Relaxed surfaces of Mo3Ir (Pm-3n)

Miller indices refer to the conventional cell with roughly a = 4.9 Å. A slab's termination, or an adsorbate's site, needn't be the most stable one. Unless it was free, the lattice is the bulk crystal's, which may come from another functional.

A (100) slab (6 Ir and 18 Mo atoms), relaxed in PBEsol with the first 8 atoms held:
24
Lattice="4.9398 0 0 0 4.9398 0 0 0 28.1643" pbc="T T F"
Mo 0 2.47 12.23
Ir 0 0 13.465
Mo 2.47 1.235 13.465
Mo 2.47 3.705 13.465
Mo 0 2.47 14.7
Mo 1.235 0 15.935
Mo 3.705 0 15.935
Ir 2.47 2.47 15.935
Mo 0 2.47 7.444
Ir 0 0 8.441
Mo 2.47 1.222 8.591
Mo 2.47 3.717 8.591
Mo 0 2.47 9.748
Ir 2.47 2.47 10.947
Mo 1.229 0 11.001
Mo 3.71 0 11.001
Mo 0 2.47 17.235
Ir 0 0 18.417
Mo 2.47 1.221 18.359
Mo 2.47 3.719 18.359
Mo 0 2.47 19.827
Mo 1.215 0 20.705
Mo 3.725 0 20.705
Ir 2.47 2.47 20.753

A (100) slab (12 Ir and 36 Mo atoms), relaxed in PBEsol:
48
Lattice="6.9859 0 0 0 6.9859 0 0 0 29.3993" pbc="T T F"
Mo 1.746 1.746 7.477
Ir 0.04 0.04 8.557
Mo 4.413 0.831 8.645
Mo 6.066 2.662 8.645
Ir 3.453 3.453 8.557
Mo 0.831 4.413 8.645
Mo 2.662 6.066 8.645
Mo 5.239 5.239 9.55
Mo 1.746 1.746 9.77
Mo 6.147 0.916 11.029
Mo 4.332 2.577 11.029
Ir 6.941 3.538 10.975
Mo 2.577 4.332 11.029
Mo 0.916 6.147 11.029
Ir 3.538 6.941 10.975
Mo 5.239 5.239 12.142
Mo 1.746 1.746 12.281
Ir 3.524 3.524 13.443
Ir 6.954 6.954 13.443
Mo 4.357 0.874 13.475
Mo 6.122 2.619 13.475
Mo 0.874 4.357 13.475
Mo 2.619 6.122 13.475
Mo 1.746 1.746 14.716
Mo 5.239 5.239 14.683
Mo 6.112 0.864 15.925
Mo 4.366 2.629 15.925
Mo 2.629 4.366 15.925
Mo 0.864 6.112 15.925
Ir 3.461 0.032 15.957
Ir 0.032 3.461 15.957
Mo 5.239 5.239 17.118
Mo 1.746 1.746 17.258
Ir 0.045 0.045 18.424
Mo 4.409 0.839 18.37
Mo 6.07 2.654 18.37
Ir 3.448 3.448 18.424
Mo 0.839 4.409 18.37
Mo 2.654 6.07 18.37
Mo 5.239 5.239 19.629
Mo 1.746 1.746 19.849
Mo 6.155 0.92 20.754
Mo 4.324 2.573 20.754
Ir 6.946 3.533 20.842
Mo 2.573 4.324 20.754
Mo 0.92 6.155 20.754
Ir 3.533 6.946 20.842
Mo 5.239 5.239 21.922

A (210) slab (20 Ir and 60 Mo atoms), relaxed in PBEsol:
80
Lattice="4.9398 0 0 0 22.0912 0 0 0 25.6256" pbc="T T F"
Ir 0 21.965 7.664
Mo 0 4.503 8.041
Mo 0 15.502 8.093
Mo 2.47 0.608 8.252
Ir 2.47 3.297 8.393
Ir 2.47 14.3 8.415
Mo 2.47 5.985 8.501
Mo 2.47 11.566 8.48
Mo 2.47 16.958 8.496
Mo 1.266 19.818 8.577
Mo 3.674 19.818 8.577
Mo 1.245 8.837 8.652
Mo 3.695 8.837 8.652
Mo 0 2.291 8.88
Mo 0 13.286 8.979
Ir 0 6.691 9.327
Ir 0 17.705 9.328
Mo 0 11.067 9.954
Mo 0 0.092 10.154
Mo 2.47 1.659 10.504
Ir 2.47 21.065 10.519
Mo 1.236 4.438 10.613
Mo 3.704 4.438 10.613
Mo 2.47 7.196 10.614
Mo 2.47 12.704 10.579
Mo 1.231 15.44 10.649
Mo 3.709 15.44 10.649
Mo 2.47 18.189 10.601
Ir 2.47 9.996 10.683
Mo 0 19.901 11.137
Mo 0 8.902 11.236
Ir 0 2.253 11.671
Ir 0 13.207 11.726
Mo 0 6.584 12.144
Mo 0 17.661 12.192
Mo 2.47 2.801 12.757
Ir 2.47 5.523 12.813
Mo 1.235 11.063 12.821
Mo 3.705 11.063 12.821
Mo 2.47 13.805 12.842
Ir 2.47 16.568 12.813
Mo 2.47 19.332 12.784
Mo 1.235 22.074 12.804
Mo 3.705 22.074 12.804
Mo 2.47 8.244 12.868
Mo 0 15.476 13.433
Mo 0 4.461 13.482
Ir 0 19.93 13.9
Ir 0 8.793 13.954
Mo 0 2.144 14.39
Mo 0 13.236 14.489
Ir 2.47 1.05 14.943
Mo 2.47 3.85 15.012
Mo 1.236 6.608 15.013
Mo 3.704 6.608 15.013
Mo 2.47 14.948 15.024
Mo 1.231 17.697 14.977
Mo 3.709 17.697 14.977
Mo 2.47 20.433 15.047
Mo 2.47 9.387 15.122
Ir 2.47 12.072 15.107
Mo 0 10.954 15.472
Mo 0 22.07 15.672
Ir 0 4.354 16.298
Ir 0 15.432 16.298
Mo 0 19.851 16.646
Mo 0 8.754 16.746
Mo 1.245 2.208 16.974
Mo 3.695 2.208 16.974
Mo 1.266 13.319 17.048
Mo 3.674 13.319 17.048
Mo 2.47 5.061 17.125
Mo 2.47 16.179 17.13
Mo 2.47 21.57 17.145
Ir 2.47 7.749 17.232
Ir 2.47 18.837 17.21
Mo 2.47 10.438 17.374
Mo 0 17.634 17.532
Mo 0 6.543 17.584
Ir 0 11.171 17.962

A (111) slab (16 Ir and 48 Mo atoms), relaxed in PBEsol:
64
Lattice="6.9859 0 0 0 12.0999 0 0 0 25.9879" pbc="T T F"
Ir 6.98 12.092 7.579
Mo 4.222 0.283 8.225
Mo 1.688 2.22 8.207
Mo 0.648 6.535 8.234
Mo 1.045 9.535 8.176
Mo 4.601 3.419 8.285
Mo 5.229 8.32 8.266
Ir 0.076 4.099 8.759
Ir 3.419 10.01 8.811
Mo 1.784 0.047 9.336
Mo 6.037 1.538 9.34
Mo 2.738 4.561 9.321
Mo 2.579 7.423 9.337
Mo 5.213 6.142 9.357
Mo 6.122 10.517 9.36
Ir 3.454 1.997 10.142
Ir 0.049 8.106 10.19
Mo 5.252 4.06 10.823
Mo 0.855 2.471 10.885
Mo 0.915 5.514 10.866
Mo 4.334 8.535 10.861
Mo 1.691 10.134 10.932
Mo 4.397 11.614 10.882
Ir 6.96 0.007 11.488
Ir 3.512 6.027 11.575
Mo 6.104 6.575 12.248
Mo 1.791 8.034 12.246
Mo 2.629 0.509 12.302
Mo 5.212 2.037 12.297
Mo 2.641 3.526 12.256
Mo 6.085 9.574 12.313
Ir 0.013 4.048 12.99
Ir 3.48 10.068 12.998
Mo 0.864 1.508 13.686
Mo 4.394 4.543 13.675
Mo 1.701 6.083 13.742
Mo 4.374 7.541 13.74
Mo 0.852 10.59 13.732
Mo 5.267 12.079 13.691
Ir 6.966 8.09 14.413
Ir 3.519 2.01 14.5
Mo 6.082 2.503 15.106
Mo 1.802 3.982 15.056
Mo 6.145 5.581 15.127
Mo 2.578 8.602 15.122
Mo 2.638 11.645 15.102
Mo 5.226 10.056 15.165
Ir 0.039 0.019 15.846
Ir 3.444 6.01 15.797
Mo 4.441 0.479 16.648
Mo 4.357 3.599 16.628
Mo 5.266 7.974 16.631
Mo 1.709 1.97 16.652
Mo 0.914 6.694 16.651
Mo 0.755 9.556 16.667
Ir 0.074 4.107 17.177
Ir 3.417 10.018 17.229
Mo 5.25 5.796 17.722
Mo 5.878 10.698 17.702
Mo 6.257 1.733 17.762
Mo 2.448 4.582 17.812
Mo 2.845 7.581 17.754
Mo 1.805 11.896 17.781
Ir 3.499 2.024 18.409

A (211) slab (12 Ir and 36 Mo atoms), relaxed in PBEsol:
48
Lattice="6.9859 0 0 0 8.5559 0 0 0 25.6715" pbc="T T F"
Mo 2.399 3.59 7.639
Mo 4.587 7.868 7.639
Mo 1.664 0.49 7.894
Ir 6.912 2.742 7.898
Mo 5.322 4.768 7.894
Ir 0.074 7.02 7.898
Mo 4.247 2.186 8.287
Mo 2.739 6.464 8.287
Mo 6.06 0.75 9.278
Mo 0.926 5.028 9.278
Mo 1.785 2.155 9.742
Mo 5.201 6.433 9.742
Ir 3.431 0.038 9.87
Ir 3.555 4.316 9.87
Mo 6.133 3.589 10.33
Mo 0.853 7.867 10.33
Mo 4.359 2.145 11.312
Mo 2.627 6.423 11.312
Ir 0.003 1.387 11.755
Ir 6.983 5.665 11.755
Mo 1.751 3.487 11.882
Mo 5.235 7.765 11.882
Mo 2.622 0.73 12.381
Mo 4.363 5.007 12.381
Mo 6.115 3.548 13.29
Mo 0.87 7.826 13.29
Mo 5.244 0.791 13.789
Mo 1.742 5.068 13.789
Ir 3.496 2.891 13.916
Ir 3.49 7.169 13.916
Mo 0.866 2.133 14.359
Mo 6.12 6.411 14.359
Mo 2.64 0.689 15.342
Mo 4.346 4.967 15.342
Ir 6.924 4.239 15.802
Ir 0.062 8.517 15.802
Mo 5.278 2.123 15.93
Mo 1.708 6.401 15.93
Mo 2.567 3.528 16.394
Mo 4.419 7.806 16.394
Mo 0.754 2.092 17.385
Mo 6.232 6.37 17.385
Ir 3.419 1.536 17.773
Mo 5.156 3.787 17.778
Ir 3.567 5.814 17.773
Mo 1.829 8.065 17.778
Mo 5.892 0.688 18.033
Mo 1.094 4.966 18.033

A (110) slab (12 Ir and 36 Mo atoms), relaxed in PBEsol:
48
Lattice="4.9398 0 0 0 13.9717 0 0 0 25.0588" pbc="T T F"
Mo 1.235 12.222 7.556
Mo 3.704 12.222 7.556
Mo 0 0.896 8.238
Mo 2.47 9.6 8.218
Mo 2.47 2.49 8.437
Mo 0 7.98 8.393
Ir 2.47 0.007 8.896
Ir 0 10.459 8.893
Ir 0 3.44 9.105
Ir 2.47 7.071 9.093
Mo 2.47 4.476 9.815
Mo 0 6.083 9.876
Mo 2.47 11.275 9.941
Mo 0 13.157 9.93
Mo 1.238 1.764 10.834
Mo 3.702 1.764 10.834
Mo 1.229 8.721 10.827
Mo 3.71 8.721 10.827
Mo 0 4.359 11.633
Mo 0 11.295 11.605
Mo 2.47 13.162 11.599
Mo 2.47 6.068 11.673
Ir 0 0 12.529
Ir 2.47 3.48 12.501
Ir 0 6.986 12.529
Ir 2.47 10.492 12.557
Mo 2.47 7.903 13.385
Mo 0 9.613 13.426
Mo 2.47 0.81 13.46
Mo 0 2.677 13.454
Mo 1.229 5.251 14.231
Mo 3.71 5.251 14.231
Mo 1.238 12.208 14.224
Mo 3.702 12.208 14.224
Mo 0 0.815 15.129
Mo 2.47 2.696 15.118
Mo 0 7.888 15.183
Mo 2.47 9.496 15.243
Ir 2.47 6.901 15.966
Ir 0 10.532 15.954
Ir 0 3.512 16.165
Ir 2.47 13.965 16.163
Mo 2.47 11.482 16.621
Mo 0 5.992 16.666
Mo 2.47 4.372 16.84
Mo 0 13.076 16.821
Mo 1.235 1.75 17.503
Mo 3.704 1.75 17.503

A (310) slab (28 Ir and 84 Mo atoms), relaxed in PBEsol:
112
Lattice="4.9398 0 0 0 31.2417 0 0 0 25.5146" pbc="T T F"
Mo 1.24 28.824 7.669
Mo 3.7 28.824 7.669
Mo 2.47 0.283 7.819
Mo 2.47 16.202 7.763
Mo 0 4.225 7.928
Mo 0 20.012 7.888
Ir 2.47 2.986 8.108
Ir 2.47 18.853 8.055
Ir 0 10.68 8.303
Ir 0 26.487 8.418
Mo 0 1.923 8.546
Mo 2.47 5.619 8.523
Mo 0 17.693 8.481
Mo 2.47 21.446 8.532
Mo 1.268 8.442 8.941
Mo 3.672 8.442 8.941
Mo 2.47 11.404 8.997
Mo 1.256 24.263 9.1
Mo 3.684 24.263 9.1
Mo 0 15.338 9.236
Mo 0 30.85 9.228
Mo 2.47 26.981 9.253
Ir 0 6.246 9.434
Ir 2.47 14.087 9.401
Ir 0 21.998 9.485
Mo 0 12.961 9.822
Ir 2.47 29.697 9.811
Mo 2.47 16.873 9.963
Mo 2.47 1.125 10.065
Mo 0 28.592 10.272
Mo 1.235 19.557 10.43
Mo 3.705 19.557 10.43
Mo 1.233 3.84 10.469
Mo 3.707 3.84 10.469
Mo 2.47 6.577 10.762
Mo 0 10.572 10.771
Mo 2.47 22.262 10.824
Ir 2.47 9.446 11.017
Mo 0 26.218 11.018
Ir 0 17.22 11.155
Ir 0 1.502 11.268
Mo 2.47 12.13 11.35
Ir 2.47 25.063 11.312
Mo 0 8.202 11.501
Mo 0 23.852 11.676
Mo 2.47 27.745 11.738
Mo 1.241 14.852 11.816
Mo 3.699 14.852 11.816
Mo 1.235 30.479 12.1
Mo 3.705 30.479 12.1
Mo 0 5.844 12.271
Mo 0 21.459 12.277
Mo 2.47 1.94 12.446
Mo 2.47 17.618 12.362
Ir 0 12.504 12.542
Ir 2.47 4.686 12.757
Ir 2.47 20.307 12.757
Ir 0 28.111 12.973
Mo 2.47 7.432 13.068
Mo 0 3.528 13.244
Mo 0 19.156 13.238
Mo 2.47 22.997 13.153
Mo 1.235 10.136 13.414
Mo 3.705 10.136 13.414
Mo 1.241 25.762 13.699
Mo 3.699 25.762 13.699
Mo 2.47 12.869 13.777
Mo 0 16.762 13.839
Mo 0 1.171 14.013
Ir 0 7.87 14.247
Ir 2.47 15.551 14.202
Mo 2.47 28.484 14.165
Ir 0 23.394 14.36
Mo 0 14.396 14.496
Ir 2.47 31.168 14.498
Mo 2.47 18.353 14.691
Mo 0 30.042 14.744
Mo 2.47 2.795 14.753
Mo 1.233 5.533 15.046
Mo 3.707 5.533 15.046
Mo 1.235 21.058 15.084
Mo 3.705 21.058 15.084
Mo 0 12.022 15.243
Mo 2.47 8.248 15.45
Mo 2.47 23.741 15.552
Ir 2.47 10.918 15.703
Mo 0 27.654 15.693
Ir 0 18.617 16.03
Ir 0 3.126 16.081
Ir 2.47 26.528 16.114
Mo 0 9.765 16.286
Mo 2.47 13.633 16.261
Mo 0 25.276 16.278
Mo 1.256 16.351 16.414
Mo 3.684 16.351 16.414
Mo 2.47 29.21 16.518
Mo 1.268 0.931 16.574
Mo 3.672 0.931 16.574
Mo 2.47 3.753 16.992
Mo 0 7.45 16.969
Mo 2.47 19.168 16.982
Mo 0 22.921 17.034
Ir 0 14.127 17.097
Ir 0 29.935 17.211
Ir 2.47 6.386 17.407
Ir 2.47 21.762 17.46
Mo 0 5.148 17.586
Mo 0 20.602 17.626
Mo 2.47 9.089 17.696
Mo 1.24 11.79 17.845
Mo 3.7 11.79 17.845
Mo 2.47 24.412 17.752

A (321) slab (16 Ir and 48 Mo atoms), relaxed in PBEsol:
64
Lattice="8.5559 0 0 2.852 10.6711 0 0 0 24.4815" pbc="T T F"
Mo 3.485 1.734 7.471
Mo 7.903 9.512 7.706
Mo 0.792 0.328 7.837
Ir 1.241 2.974 7.778
Ir 5.667 3.14 7.852
Mo 2.194 5.439 7.86
Mo 7.705 4.741 7.989
Mo 6.448 7.509 8.118
Mo 3.442 8.044 8.599
Mo 5.038 5.603 8.679
Mo 9.335 7.161 8.802
Ir 5.629 9.921 8.779
Ir 10.086 9.904 8.849
Mo 7.796 1.827 8.954
Mo 4.965 0.937 9.188
Mo 3.566 3.669 9.287
Mo 9.253 4.436 9.921
Mo 2.169 1.734 10.04
Ir 7.149 6.1 10.24
Ir 2.866 6.124 10.331
Mo 7.915 8.746 10.251
Mo 6.51 3.416 10.373
Mo 4.985 7.874 10.534
Mo 3.595 10.482 10.647
Mo 6.393 0.515 11.241
Mo 10.67 8.58 11.196
Ir 4.31 2.315 11.545
Ir 8.555 2.273 11.533
Mo 6.368 10.292 11.498
Mo 4.995 4.979 11.551
Mo 2.13 3.977 11.94
Mo 9.252 6.668 11.866
Mo 6.426 7.456 12.541
Mo 7.86 4.766 12.615
Mo 3.561 6.454 12.93
Ir 4.246 9.119 12.937
Ir 8.556 9.16 12.949
Mo 2.188 1.141 12.983
Mo 7.866 0.247 13.24
Mo 6.442 2.854 13.286
Mo 4.961 0.951 13.835
Mo 3.571 3.56 13.947
Mo 10.602 8.017 14.108
Mo 9.197 2.687 14.23
Ir 5.69 5.309 14.15
Ir 9.963 5.334 14.242
Mo 6.387 9.7 14.442
Mo 7.858 6.997 14.56
Mo 4.99 7.765 15.194
Mo 3.591 10.496 15.293
Mo 9.315 9.606 15.527
Ir 7.026 1.53 15.633
Ir 2.927 1.512 15.702
Mo 7.776 4.272 15.68
Mo 3.517 5.831 15.802
Mo 5.114 3.39 15.883
Mo 2.108 3.924 16.363
Mo 9.407 6.692 16.492
Mo 4.912 0.434 16.645
Mo 6.362 5.994 16.622
Ir 2.888 8.294 16.629
Ir 7.315 8.459 16.704
Mo 0.653 1.921 16.776
Mo 5.071 9.699 17.01

A (221) slab (28 Ir and 84 Mo atoms), relaxed in PBEsol:
112
Lattice="11.0456 0 0 -4.4182 13.2547 0 0 0 26.1061" pbc="T T F"
Ir 0.075 0.118 7.532
Mo -1.718 12.998 7.542
Mo 4.085 13.074 7.501
Mo 5.342 3.526 8.108
Mo 3.187 10.292 8.052
Mo 10.041 2.557 8.211
Ir -0.927 10.732 8.232
Mo 1.275 12.518 8.211
Mo 3.121 5.85 8.325
Ir 1.093 4.143 8.352
Mo -3.108 9.33 8.375
Mo 5.425 11.006 8.551
Mo 7.686 4.332 8.658
Mo 7.264 1.436 8.777
Ir 4.363 1.363 8.884
Mo 1.744 1.53 8.906
Mo 5.157 8.042 8.998
Mo -0.299 8.056 9.026
Ir 2.273 8.097 8.992
Mo -3.359 11.751 9.323
Mo -1.209 5.132 9.437
Ir 5.55 5.564 9.58
Mo 7.743 7.2 9.64
Mo 3.325 3.868 9.692
Mo 1.107 10.539 9.702
Mo 9.876 0.605 9.77
Ir 3.342 12.184 9.874
Mo 1.03 5.878 10.233
Mo -1.168 12.51 10.27
Mo 6.091 2.865 10.549
Mo -1.664 9.502 10.537
Mo 0.523 2.856 10.634
Ir 8.792 2.895 10.566
Mo 3.895 9.562 10.558
Ir 6.601 9.577 10.622
Mo 5.532 0.01 10.958
Mo 3.32 6.595 10.988
Ir 1.082 0.356 11.317
Mo 3.334 2.05 11.422
Mo 7.696 5.394 11.4
Ir -1.136 7.039 11.366
Mo 1.116 8.685 11.42
Mo 5.575 11.978 11.449
Mo 5.528 7.364 11.778
Mo 7.715 0.743 11.883
Mo -0.597 4.416 12.235
Ir 2.205 4.428 12.192
Mo 5.001 4.454 12.159
Ir 0.059 11.022 12.187
Mo -2.696 11.037 12.264
Mo 2.786 11.043 12.286
Mo 7.713 8.12 12.64
Mo 9.929 1.494 12.702
Mo 3.324 0.157 13.043
Mo 1.096 6.817 13.033
Ir 5.523 1.841 13.053
Mo 7.722 3.525 13.063
Ir 3.314 8.468 13.053
Mo 5.531 10.119 13.073
Mo 1.117 2.188 13.404
Mo -1.086 8.816 13.466
Mo -1.722 5.899 13.842
Mo 3.841 5.894 13.821
Ir 6.569 5.915 13.919
Mo -3.821 12.52 13.871
Mo 1.626 12.483 13.947
Ir 4.422 12.509 13.914
Mo 3.331 2.939 14.223
Mo 1.099 9.573 14.328
Mo 7.711 1.632 14.684
Mo 1.053 4.959 14.657
Mo 5.511 8.251 14.686
Ir -3.282 9.898 14.74
Mo -1.069 11.543 14.706
Ir -1.082 3.326 14.789
Mo 5.514 3.672 15.148
Mo 3.307 10.341 15.118
Ir 2.253 0.787 15.54
Mo 10.522 0.826 15.472
Ir 0.026 7.359 15.484
Mo 2.732 7.374 15.548
Mo 4.955 0.817 15.557
Mo 8.292 7.435 15.569
Mo 7.796 4.427 15.836
Mo 5.598 11.058 15.873
Ir 3.285 4.753 16.232
Mo 1.17 3.077 16.336
Mo 5.52 6.397 16.404
Mo 3.303 13.068 16.414
Mo -1.115 9.736 16.466
Ir 1.078 11.372 16.526
Mo -3.209 11.804 16.669
Mo -1.059 5.186 16.784
Ir 4.354 8.839 17.114
Mo 1.471 8.895 17.108
Mo 6.926 8.88 17.08
Mo 9.301 2.152 17.2
Ir 6.683 2.318 17.222
Mo 3.782 2.246 17.329
Mo -1.058 12.605 17.449
Mo 1.202 5.93 17.556
Mo -1.31 7.606 17.731
Mo 3.506 11.087 17.781
Ir 5.535 12.793 17.754
Mo 1.005 1.124 17.895
Mo 5.353 4.419 17.895
Ir 7.554 6.204 17.874
Mo 5.704 0.155 17.999
Mo 3.44 6.645 18.054
Ir -0.075 3.564 18.574
Mo 2.542 3.863 18.605
Mo 8.346 3.939 18.564
